Relaxed structures: amorphous SiO2/HfO2 with an oxide layer of 75% Ti and 25% Sc

Each slab has the added oxide between SiO2 below and HfO2 above. Learned potentials melted, quenched and relaxed it. DFT then relaxed only its middle, for up to 12 steps.

A slab (Hf24O111Sc2Si24Ti6), relaxed in r2SCAN:
167
Lattice="10.5 0 0 0 10.5 0 0 0 29" pbc="T T F"
O 3.78 10.468 5.204
O 1.109 0.936 5.283
O 9.047 0.356 5.494
O 6.567 9.819 5.463
O 8.426 7.992 5.621
Si 2.573 0.771 5.964
Si 8.095 9.594 5.995
Si 10.237 1.318 6.118
O 10.096 2.97 6.128
O 6.473 6.124 6.12
Si 5.128 10.182 6.128
O 3.135 2.263 6.302
O 8.878 5.301 6.367
Si 7.968 6.648 6.477
O 5.051 3.951 6.648
O 5.435 1.147 6.81
O 4.681 8.892 7.014
Si 4.541 2.48 7.098
Si 9.962 4.317 7.09
Si 5.628 5.337 7.271
O 0.673 5.413 7.37
O 2.347 10.496 7.399
O 8.275 9.634 7.608
O 10.433 0.871 7.673
O 2.32 7.533 7.788
O 4.578 6.407 7.878
O 7.896 7.128 8.046
Si 3.906 7.888 8.027
Si 0.96 6.769 8.264
O 10.276 7.886 8.252
Si 1.273 0.52 8.504
O 9.624 3.639 8.537
O 6.603 4.826 8.469
Si 8.754 8.41 8.56
O 4.354 2.448 8.705
O 1.895 1.804 9.284
O 4.001 8.099 9.638
O 1.315 9.859 9.634
O 1.141 6.433 9.814
Si 3.417 1.868 9.863
O 4.171 0.441 10.075
O 6.891 1.084 10.095
Si 9.401 3.95 10.138
Si 6.74 5.143 10.061
O 8.534 8.59 10.142
O 9.754 0.577 10.159
O 8.348 5.173 10.321
O 6.122 9.175 10.354
O 6.038 6.532 10.489
Si 5.647 0.18 10.671
Si 5.2 7.884 10.703
Si 8.364 1.147 10.761
O 0.276 4.284 10.902
Si 0.506 10.331 10.936
O 8.721 2.701 10.96
O 6.084 3.957 10.996
Si 1.228 5.597 11.167
O 3.385 2.636 11.259
O 2.789 5.158 11.36
Si 8.817 8.93 11.699
O 10.443 9.049 11.744
O 8.236 0.017 12.017
O 1.197 0.698 12.086
O 5.457 0.341 12.274
Si 3.116 3.859 12.28
O 4.793 8.103 12.275
O 0.721 6.419 12.44
Si 6.058 3.85 12.627
O 8.52 7.872 12.854
O 4.504 3.969 13.143
O 6.977 5.053 13.207
O 1.849 3.748 13.257
Ti 5.029 9.508 13.424
O 6.745 2.593 13.461
Ti 1.049 0.048 13.834
O 3.238 10.28 13.83
Hf 10.095 7.117 13.87
Sc 8.079 0.802 14.163
O 9.829 10.396 14.196
O 9.208 2.6 14.285
O 9.661 5.117 14.275
O 1.135 8.565 14.327
O 6.692 9.678 14.278
Ti 0.4 3.506 14.379
Ti 8.005 4.093 14.414
O 1.246 1.678 14.705
Si 3.49 10.365 15.445
O 4.656 9.25 15.49
O 3.977 1.346 15.873
O 7.037 3.959 15.858
O 10.15 7.369 15.924
Sc 5.274 2.997 15.978
O 0.933 3.809 16.01
O 7.88 0.43 16.191
Ti 1.118 8.447 16.209
O 2.068 10.24 16.226
O 7.58 7.617 16.409
Hf 6.604 9.238 16.365
O 3.548 3.803 16.488
Hf 2.022 2.24 16.562
O 2.526 7.526 16.73
O 0.327 1.595 17.672
O 10.457 9.106 17.805
Hf 9.083 0.51 17.88
O 5.366 2.729 17.91
Hf 8.98 7.482 17.898
O 5.181 8.712 17.914
O 5.047 5.61 18.078
O 9.999 5.844 18.103
Hf 3.72 7.171 18.322
O 7.761 9.449 18.315
Ti 3.856 4.013 18.364
O 2.524 2.68 18.556
O 2.59 5.364 18.746
O 7.95 1.679 18.789
O 7.465 7.148 19.299
O 2.203 7.71 19.5
Hf 0.963 1.957 19.639
Hf 6.323 2.312 19.628
Hf 0.756 5.741 19.57
Hf 6.215 9.011 19.614
Hf 6.315 5.579 19.701
Hf 0.968 9.241 19.712
O 2.12 0.309 19.779
O 7.389 4.019 19.832
O 5.511 0.367 20.012
O 10.03 0.375 19.989
O 0.166 3.866 20.077
O 4.766 3.904 20.115
O 4.924 7.399 20.129
O 10.147 7.505 20.099
O 0.846 2.152 21.759
O 6.099 2.152 21.765
O 0.849 5.648 21.757
O 6.098 5.653 21.765
O 0.848 9.149 21.759
O 6.101 9.149 21.763
O 3.573 2.155 21.961
O 8.819 2.153 21.953
O 3.571 5.655 21.959
O 8.821 5.656 21.952
O 3.571 9.156 21.961
O 8.823 9.153 21.953
Hf 9.936 0.405 22.241
Hf 4.687 3.906 22.25
Hf 9.936 3.904 22.239
Hf 9.937 7.404 22.24
Hf 4.687 0.405 22.252
Hf 4.685 7.407 22.251
Hf 2.1 2.153 23.345
Hf 7.353 2.151 23.347
Hf 2.099 5.652 23.346
Hf 7.354 5.654 23.346
Hf 2.098 9.153 23.347
Hf 7.355 9.15 23.347
O 0.807 0.403 23.714
O 6.061 0.403 23.722
O 0.806 3.904 23.713
O 6.06 3.906 23.722
O 0.806 7.404 23.714
O 6.059 7.408 23.721
O 3.247 0.404 23.776
O 8.502 0.402 23.768
O 3.248 3.904 23.773
O 8.5 3.904 23.765
O 3.245 7.404 23.774
O 8.502 7.402 23.77

A slab (Hf24O111Sc2Si24Ti6), relaxed in r2SCAN:
167
Lattice="10.5 0 0 0 10.5 0 0 0 29" pbc="T T F"
O 0.8 4.905 5.28
O 2.121 7.28 5.264
O 0.813 2.128 5.625
O 10.127 7.461 5.635
O 3.674 9.359 5.569
O 4.831 1.484 5.673
O 3.021 3.514 5.74
Si 0.868 6.426 5.847
O 6.137 9.443 5.904
Si 1.425 3.586 6.028
O 0.05 10.174 6.038
Si 4.831 10.38 6.147
Si 3.241 7.932 6.235
Si 4.372 2.923 6.429
O 5.405 4.219 6.413
O 4.287 6.705 6.42
Si 9.913 8.779 6.588
O 6.742 6.724 6.656
Si 0.687 0.964 6.775
O 8.355 8.876 6.818
Si 6.857 8.357 6.9
Si 5.452 5.758 7.027
O 2.126 0.716 7.517
O 1.055 6.288 7.466
O 1.073 3.748 7.603
O 4.603 10.493 7.74
O 2.691 8.242 7.753
O 10.264 1.556 7.999
O 4.023 2.496 7.972
O 0.096 8.623 8.05
Si 3.498 0.993 8.37
Si 1.317 7.613 8.356
O 6.269 8.581 8.386
O 5.309 5.519 8.633
Si 0.381 2.865 8.758
O 9.752 3.522 9.705
O 1.68 2.639 9.766
O 1.183 7.165 9.879
Si 6.277 9.163 9.858
O 3.529 0.718 9.95
O 6.66 0.213 10.155
Si 4.936 5.244 10.199
O 4.158 3.8 10.424
O 7.552 8.316 10.398
O 4.803 8.962 10.525
O 3.857 6.335 10.756
O 2.072 9.331 10.842
Si 2.646 3.324 10.896
Si 3.569 9.936 10.959
O 6.287 5.413 11.108
O 8.297 1.919 11.165
Si 9.267 3.189 11.226
Si 1.111 8.09 11.205
O 1.931 4.695 11.428
O 10.092 8.529 11.525
Si 7.259 0.767 11.571
Si 8.472 8.482 11.704
O 8.61 4.522 11.836
Si 2.82 5.947 11.955
O 2.707 2.315 12.191
O 10.466 2.701 12.211
Si 7.467 5.599 12.216
O 1.814 7.17 12.346
O 8.016 9.958 12.309
O 6.096 1.494 12.429
O 8.136 7.072 12.432
O 3.748 10.342 12.505
Ti 1.178 1.783 13.148
O 3.722 5.472 13.213
O 0.758 0.024 13.338
Ti 4.694 1.007 13.53
O 6.979 5.282 13.727
O 5.686 10.39 14.45
Ti 10.142 10.039 14.732
Si 3.697 5.667 14.827
O 9.144 0.948 14.947
O 3.708 1.891 14.854
O 0.929 2.342 14.883
O 6.272 7.659 14.921
O 9.451 8.276 14.944
Si 6.574 6.088 15.073
O 3.266 7.179 15.088
O 2.688 4.601 15.485
O 5.172 5.359 15.495
Ti 5.912 9.224 15.791
Hf 2.466 2.765 16.128
Sc 9.624 2.377 16.236
O 7.811 5.972 16.187
Sc 2.384 8.409 16.203
O 0.836 9.902 16.166
O 7.495 9.851 16.328
Ti 9.466 7.295 16.432
O 4.074 9.587 16.385
O 0.704 6.833 16.532
O 0.591 3.453 17.099
O 8.546 3.343 17.655
O 9.488 0.937 17.821
O 2.426 1.162 17.775
O 9.403 8.615 17.862
O 5.918 0.97 18.048
O 2.894 3.81 17.997
Hf 1.009 5.24 18.016
O 2.824 6.301 18.023
O 5.903 8.967 18.037
O 5.786 3.837 18.128
O 9.492 5.922 18.118
O 5.782 6.258 18.095
Hf 7.533 5.075 18.223
O 2.366 9.028 18.187
Hf 4.201 10.338 18.3
Hf 7.63 10.3 18.262
Hf 0.714 10.356 18.291
Ti 4.325 5.144 18.615
Hf 9.377 2.53 19.429
Hf 5.938 2.427 19.532
Hf 2.411 2.521 19.522
Hf 9.496 7.541 19.613
Hf 2.563 7.626 19.634
Hf 5.975 7.679 19.584
O 0.682 1.38 19.663
O 4.112 1.385 19.735
O 7.756 1.353 19.711
O 0.831 6.599 19.667
O 7.687 6.557 19.715
O 0.7 3.944 19.812
O 7.739 3.903 19.988
O 4.261 6.513 20.014
O 4.209 9.11 19.984
O 7.728 9.088 19.953
O 0.524 9.159 19.965
O 4.196 3.916 20.068
O 2.443 2.75 21.646
O 5.94 2.752 21.648
O 9.442 2.746 21.65
O 2.442 7.998 21.662
O 5.941 7.999 21.662
O 9.441 7.995 21.661
O 2.443 0.024 21.849
O 2.442 5.276 21.847
O 9.445 5.274 21.848
O 5.945 0.024 21.852
O 9.443 0.019 21.854
O 5.948 5.276 21.852
Hf 0.693 4.161 22.132
Hf 4.194 4.164 22.132
Hf 7.695 4.162 22.135
Hf 0.694 9.41 22.145
Hf 4.193 9.411 22.145
Hf 7.692 9.409 22.147
Hf 2.444 1.5 23.231
Hf 5.944 1.5 23.233
Hf 9.444 1.495 23.234
Hf 2.444 6.743 23.241
Hf 5.945 6.745 23.243
Hf 9.445 6.742 23.241
O 0.696 2.79 23.603
O 4.19 2.792 23.603
O 7.689 2.789 23.605
O 0.694 8.037 23.617
O 4.192 8.037 23.617
O 7.689 8.036 23.619
O 0.694 0.352 23.664
O 4.194 0.353 23.662
O 7.694 0.35 23.667
O 0.693 5.596 23.663
O 4.193 5.597 23.661
O 7.699 5.596 23.666

A slab (Hf24O111Sc2Si24Ti6), relaxed in r2SCAN:
167
Lattice="10.5 0 0 0 10.5 0 0 0 29" pbc="T T F"
O 8.537 1.519 5.37
O 7.627 9.33 5.406
O 7.318 6.586 5.472
O 8.149 4.062 5.645
O 9.685 7.836 5.602
O 0.241 3.421 5.713
O 1.026 5.926 5.876
Si 9.214 2.897 6.029
O 5.529 4.662 6.017
Si 8.112 7.9 6.036
Si 7.677 0.293 6.101
Si 7.079 5.138 6.206
O 2.837 4.144 6.264
O 6.146 0.677 6.534
Si 1.261 4.443 6.514
Si 0.442 7.311 6.455
O 1.574 8.473 6.721
Si 4.309 4.074 6.942
O 4.557 2.524 7.255
O 8.451 0.153 7.518
O 9.367 2.627 7.627
O 7.882 7.853 7.657
O 7.405 5.312 7.798
Si 5.653 1.527 7.853
O 10.353 6.924 7.905
O 3.285 7.091 8.018
O 0.984 4.418 8.133
Si 2.449 8.462 8.104
Si 8.473 1.536 8.387
O 4.376 4.827 8.377
O 7.002 2.208 8.456
O 3.362 9.729 8.452
Si 7.291 6.694 8.646
O 5.745 7.101 8.794
Si 4.351 6.326 8.953
O 5.141 0.818 9.171
O 1.466 8.315 9.383
Si 0.267 7.237 9.493
Si 1.053 4.291 9.771
Si 3.935 10.467 9.758
O 8.944 1.459 9.89
O 7.944 6.276 10.018
O 0.767 5.847 10.194
O 2.801 0.924 10.389
O 2.414 3.583 10.404
O 10.447 3.369 10.51
O 3.997 6.386 10.536
O 9.73 8.012 10.485
O 4.633 9.429 10.77
Si 9.062 2.683 10.953
O 8.115 3.987 11.244
Si 2.823 2.266 11.319
O 7.265 8.732 11.298
Si 7.672 5.523 11.427
O 6.111 5.477 11.819
Si 8.72 8.118 11.752
Si 5.786 9.132 11.867
O 4.326 2.307 11.99
Si 4.73 6.324 11.986
O 8.725 1.719 12.207
O 8.471 6.599 12.388
O 1.781 2.006 12.564
O 5.191 7.786 12.605
O 5.976 10.467 12.787
O 9.342 9.133 12.863
O 3.731 5.614 13.023
Ti 5.088 1.445 13.464
Si 8.377 2.104 13.723
O 3.621 0.22 13.793
O 9.335 3.395 13.905
O 6.845 2.551 14.099
Si 9.71 9.94 14.21
Ti 2.016 1.454 14.305
O 1.36 4.869 14.253
O 0.787 10.385 14.386
O 8.787 0.75 14.545
O 3.525 2.739 14.479
Ti 3.376 4.574 14.496
Si 0.113 3.921 14.739
O 5.24 4.735 14.979
O 0.854 2.544 15.213
O 5.405 0.975 15.385
O 9.71 8.926 15.471
Ti 4.274 10.134 15.47
O 2.053 8.075 15.557
O 9.862 4.98 15.721
Sc 5.945 6.609 15.774
Ti 6.294 3.502 15.927
O 4.667 8.313 15.873
Sc 1.131 6.211 16.038
O 7.462 7.683 16.045
O 2.646 0.459 16.12
O 3.05 5.37 16.166
Ti 1.047 9.298 16.225
O 7.252 4.959 16.338
O 7.562 2.689 17.23
O 0.253 7.686 17.274
O 5.083 3.363 17.423
Hf 8.69 8.347 17.357
Hf 8.973 4.574 17.594
O 7.593 10.134 17.575
O 4.752 10.151 17.632
O 10.209 10.285 17.566
O 0.675 5.106 17.676
O 10.05 2.819 17.808
O 5.261 6.469 17.756
Hf 3.912 8.173 17.845
O 2.59 3.021 17.877
Hf 8.76 1.231 18.047
Hf 3.288 1.139 18.09
O 2.26 9.505 18.104
Hf 3.493 4.85 18.177
O 8.618 6.475 18.261
O 2.591 6.802 18.392
Hf 6.219 10.035 19.146
Hf 6.158 2.999 19.168
Hf 0.978 3.184 19.238
O 7.442 4.519 19.177
Hf 0.696 6.416 19.2
O 7.31 8.306 19.198
Hf 6.648 6.396 19.293
Hf 0.703 10.053 19.314
O 1.913 1.228 19.473
O 7.282 1.304 19.471
O 4.715 1.352 19.576
O 4.762 8.409 19.636
O 4.908 4.717 19.688
O 2.153 4.768 19.716
O 10.292 8.273 19.745
O 9.913 1.132 19.752
O 10.029 4.718 19.752
O 5.975 3.004 21.339
O 5.973 6.509 21.341
O 5.973 10.015 21.337
O 0.728 3 21.36
O 0.726 6.504 21.362
O 0.727 10.006 21.361
O 3.446 3.007 21.543
O 8.7 3.001 21.547
O 3.444 6.508 21.539
O 8.701 6.505 21.55
O 3.444 10.008 21.541
O 8.7 10.004 21.545
Hf 4.563 1.258 21.822
Hf 9.818 1.253 21.842
Hf 4.562 4.758 21.823
Hf 9.815 4.753 21.844
Hf 4.561 8.259 21.82
Hf 9.816 8.256 21.844
Hf 1.982 3.004 22.942
Hf 7.223 3.002 22.928
Hf 1.982 6.505 22.942
Hf 7.223 6.506 22.929
Hf 1.982 10.005 22.942
Hf 7.223 10.006 22.926
O 0.687 1.257 23.319
O 5.931 1.262 23.298
O 0.685 4.755 23.319
O 5.93 4.76 23.296
O 0.686 8.257 23.319
O 5.931 8.265 23.291
O 3.131 1.254 23.359
O 8.373 1.252 23.36
O 3.13 4.757 23.357
O 8.369 4.753 23.36
O 3.131 8.255 23.358
O 8.371 8.256 23.362

A slab (Hf24O111Sc2Si24Ti6), relaxed in r2SCAN:
167
Lattice="10.5 0 0 0 10.5 0 0 0 29" pbc="T T F"
O 0.289 7.352 5.368
O 8.168 8.371 5.366
O 7.539 0.433 5.526
O 5.524 9.154 5.497
O 8.546 5.795 5.575
O 2.95 8.216 5.573
O 7.878 3.098 5.902
Si 9.219 7.242 5.901
Si 7.068 9.426 5.968
O 3.415 0.221 6.228
Si 4.06 9.236 6.227
O 9.895 1.526 6.295
O 10.325 4.081 6.273
Si 1.636 7.568 6.294
Si 8.265 1.59 6.403
O 1.94 2.366 6.421
Si 8.732 4.411 6.394
Si 0.412 2.685 6.838
O 2.099 6.208 7.067
Si 2.875 1.327 7.272
O 9.375 7.399 7.518
O 1.203 8.597 7.484
O 7.112 9.356 7.6
O 4.313 8.902 7.778
O 4.19 2.051 7.918
O 8.316 4.594 7.938
O 7.849 1.303 7.982
O 9.588 9.929 8.232
Si 10.303 8.498 8.281
O 1.874 0.763 8.462
O 0.317 2.795 8.466
O 5.764 4.244 8.467
O 3.12 4.274 8.492
Si 2.657 5.803 8.541
Si 8.041 10.284 8.567
Si 4.426 3.384 8.82
O 3.954 6.67 8.997
Si 7.249 4.48 9.147
Si 4.47 8.185 9.178
Si 0.986 1.687 9.498
O 1.604 6.093 9.737
O 5.937 7.955 9.758
O 10.461 8.113 9.825
O 7.447 5.897 9.882
O 7.571 10.145 10.059
O 3.816 9.245 10.241
O 4.54 2.92 10.344
O 10.449 0.821 10.403
O 7.483 3.398 10.354
O 1.977 2.396 10.596
Si 0.691 7 10.737
Si 6.568 6.87 10.789
Si 3.394 2.437 11.373
O 10.129 5.995 11.388
Si 7.42 9.491 11.532
O 5.486 5.982 11.595
O 7.49 7.875 11.684
Si 4.304 9.853 11.651
Si 9.817 0.776 11.925
O 3.824 0.919 11.888
Si 7.701 3.081 11.933
O 1.418 7.858 11.916
O 5.903 9.964 11.962
O 9.022 2.171 12.053
O 8.714 10.113 12.272
O 3.537 3.442 12.618
O 6.423 2.574 12.804
Ti 4.374 5.18 12.848
O 3.633 8.989 12.815
O 8.099 4.373 12.912
O 0.511 0.615 12.991
Ti 9.72 5.455 13.065
O 3.114 6.389 13.068
Si 2.485 7.879 13.145
Sc 4.827 1.279 13.946
O 0.747 5.003 13.91
O 9.153 6.718 14.071
O 5.277 5.335 14.329
Hf 6.854 3.768 14.649
O 2 8.208 14.643
Ti 1.185 0.999 14.659
O 2.934 0.995 14.673
O 5.722 10.353 14.9
O 0.621 2.616 15.063
O 5.128 2.781 15.145
O 8.075 2.564 15.474
Ti 1.044 4.299 15.575
O 7.412 5.365 15.735
O 9.964 8.374 15.964
O 2.693 4.12 16.136
Hf 8.899 6.693 16.096
O 7.188 7.916 16.106
O 0.211 0.373 16.249
Sc 5.694 6.402 16.248
O 4.563 8.147 16.16
Ti 2.779 8.217 16.369
Ti 6.331 9.539 16.354
O 8.136 10.387 16.488
O 10.172 5.021 16.676
Si 9.607 9.716 16.696
Hf 4.201 2.929 16.98
O 5.97 1.507 17.22
O 5.121 4.682 17.184
Hf 8.034 1.942 17.373
O 2.415 6.762 17.363
O 2.341 9.634 17.47
O 2.57 1.935 17.738
O 7.651 3.794 17.996
Hf 0.867 1.165 18.113
O 9.989 2.607 18.167
O 9.2 6.726 18.234
O 5.887 9.575 18.198
O 6.18 6.635 18.325
O 9.872 9.662 18.292
Hf 9.47 4.662 18.706
O 4.976 2.908 19.018
Hf 6.024 4.679 19.057
Hf 5.775 1.075 19.204
O 7.696 1.106 19.269
Hf 2.475 6.318 19.345
Hf 2.587 9.449 19.45
O 3.87 7.914 19.522
Hf 5.932 8.076 19.584
Hf 9.598 8.086 19.619
O 0.733 5.221 19.705
O 1.175 7.975 19.674
O 4.225 0.022 19.95
O 1.084 0.276 19.85
O 7.867 5.188 19.942
O 4.194 5.347 19.865
O 7.775 8.631 20.043
O 2.538 1.524 21.511
O 6.035 1.521 21.51
O 9.538 1.519 21.51
O 2.53 6.772 21.506
O 6.037 6.77 21.508
O 9.54 6.769 21.508
O 2.536 4.246 21.701
O 6.038 4.244 21.701
O 9.537 4.241 21.697
O 2.538 9.498 21.702
O 6.037 9.494 21.7
O 9.537 9.494 21.699
Hf 0.788 0.114 21.993
Hf 4.288 0.115 21.994
Hf 7.788 0.112 21.992
Hf 0.786 5.364 21.99
Hf 4.287 5.362 21.989
Hf 7.789 5.361 21.99
Hf 2.536 2.779 23.094
Hf 6.037 2.776 23.093
Hf 9.537 2.777 23.092
Hf 2.535 8.026 23.09
Hf 6.036 8.027 23.09
Hf 9.537 8.026 23.091
O 0.787 1.486 23.465
O 4.288 1.487 23.466
O 7.786 1.485 23.462
O 0.785 3.928 23.519
O 4.286 3.928 23.519
O 7.788 3.927 23.52
O 0.786 6.735 23.464
O 4.283 6.737 23.457
O 7.789 6.735 23.46
O 0.786 9.177 23.52
O 4.287 9.177 23.519
O 7.786 9.176 23.519

A slab (Hf24O111Sc2Si24Ti6), relaxed in r2SCAN:
167
Lattice="10.5 0 0 0 10.5 0 0 0 29" pbc="T T F"
O 8.62 4.161 5.314
O 5.714 4.137 5.506
O 0.747 5.16 5.471
O 2.702 7.331 5.599
O 5.277 7.773 5.785
O 3.892 2.138 5.933
O 7.341 6.293 5.923
Si 7.195 4.681 5.984
Si 10.064 4.243 6.133
O 3.81 9.864 6.111
O 3.202 4.806 6.222
Si 2.022 5.938 6.188
Si 4.367 3.67 6.356
Si 3.845 8.242 6.353
O 0.061 2.708 6.482
Si 6.628 7.547 6.639
O 7.486 8.92 6.571
O 9.301 0.423 6.752
Si 3.911 0.792 6.891
Si 8.727 9.537 7.403
O 7.202 4.192 7.522
O 9.757 8.275 7.485
Si 9.943 1.676 7.606
O 9.688 4.899 7.584
O 1.394 6.51 7.571
O 2.667 0.768 7.902
O 5.21 1.019 7.887
O 4.679 3.568 7.946
O 3.847 7.892 7.957
O 6.277 7.185 8.206
Si 0.535 7.675 8.291
Si 8.517 4.153 8.441
O 1.433 8.998 8.535
O 8.979 2.593 8.558
O 0.371 0.977 8.738
Si 1.675 0.043 8.939
Si 5.148 2.332 8.874
O 8.257 10.079 8.853
Si 4.896 7.31 9.064
O 4.246 5.903 9.666
O 6.561 2.288 9.768
O 8.146 4.949 9.789
O 0.142 7.253 9.805
O 4.023 2.312 10.037
O 4.872 8.308 10.331
O 2.155 0.38 10.422
Si 8.395 9.512 10.407
O 8.026 7.958 10.722
Si 0.647 8.325 10.946
O 2.266 8.419 10.852
O 10.038 9.54 10.88
O 1.809 5.438 10.995
Si 3.439 5.49 11.02
O 7.463 0.101 11.176
Ti 8.257 6.114 11.204
Si 7.033 1.689 11.261
Si 3.742 8.283 11.52
Si 4.213 2.565 11.624
O 0.353 1.829 11.822
O 4.061 4.209 11.811
Si 1.726 0.989 11.861
O 9.796 5.407 11.886
O 5.653 1.999 12.116
O 8.281 2.331 12.096
O 3.681 6.709 12.096
Si 0.772 5.867 12.227
O 2.973 1.893 12.388
O 0.485 7.572 12.398
O 7.2 5.768 12.558
O 4.157 9.253 12.681
O 1.498 10.218 12.813
Si 9.676 2.021 12.956
O 1.463 5.434 13.586
O 9.569 0.58 13.825
Ti 0.185 9.395 13.791
O 10.129 3.24 13.889
O 5.071 6.874 14.175
Hf 3.402 5.602 14.303
Ti 4.994 8.746 14.289
Hf 6.65 5.468 14.534
O 6.533 9.552 14.477
O 9.21 8.605 14.688
O 4.938 4.363 14.807
O 1.122 8.825 15.13
O 2.443 3.834 15.295
Sc 8.075 10.209 15.386
O 7.642 4.049 15.473
Hf 0.448 4.202 15.492
O 10.159 6.041 15.558
O 3.919 9.087 15.618
O 7.442 1.51 15.842
O 2.96 6.399 15.937
Ti 10.256 7.738 16.033
O 6.987 6.585 16.053
Si 8.178 2.839 16.383
O 9.784 2.923 16.484
Hf 4.036 3.408 16.471
O 4.685 1.617 16.587
Hf 3.162 8.003 17.11
O 1.105 7.564 17.549
O 9.141 7.82 17.482
O 7.951 10.073 17.475
O 2.082 9.898 17.596
O 5.175 4.554 17.693
O 0.887 4.877 17.658
Sc 6.463 0.92 17.848
O 4.97 7.308 17.827
O 2.61 2.714 17.91
Hf 6.616 6.121 17.916
O 7.629 2.753 17.969
O 4.927 9.99 18.01
Hf 3.378 0.802 18.127
O 8.6 5.355 18.125
Ti 10.243 6.332 18.397
O 5.037 2.132 19.127
Hf 1.392 3.746 19.239
Hf 8.542 9.086 19.202
O 10.285 2.612 19.348
O 6.999 7.614 19.307
O 3.173 8.062 19.289
Hf 8.7 3.757 19.403
Hf 5.214 8.65 19.431
Hf 1.36 9.026 19.375
Ti 4.945 3.852 19.52
O 10.258 7.65 19.697
O 3.268 4.651 19.828
O 6.636 4.778 19.804
O 6.791 10.209 19.811
O 10.187 10.199 19.768
O 2.955 0.108 19.919
O 10.316 5.087 19.902
O 1.468 3.824 21.49
O 4.967 3.829 21.488
O 8.475 3.824 21.49
O 1.472 9.073 21.498
O 4.971 9.078 21.496
O 8.48 9.072 21.499
O 1.467 1.101 21.693
O 4.969 1.103 21.688
O 8.472 1.099 21.692
O 1.47 6.351 21.691
O 4.971 6.356 21.683
O 8.472 6.352 21.688
Hf 3.221 5.241 21.972
Hf 6.72 5.242 21.971
Hf 10.221 5.239 21.976
Hf 3.218 10.489 21.98
Hf 6.719 10.49 21.98
Hf 10.221 10.487 21.984
Hf 1.468 2.578 23.078
Hf 4.968 2.579 23.072
Hf 8.47 2.576 23.076
Hf 1.471 7.824 23.082
Hf 4.973 7.825 23.078
Hf 8.474 7.823 23.081
O 3.218 3.874 23.447
O 6.717 3.873 23.442
O 3.219 1.433 23.503
O 6.717 1.432 23.5
O 10.218 1.431 23.506
O 10.219 3.872 23.452
O 3.224 6.678 23.5
O 6.721 6.679 23.499
O 10.22 6.677 23.504
O 3.22 9.121 23.454
O 6.722 9.121 23.452
O 10.224 9.119 23.461
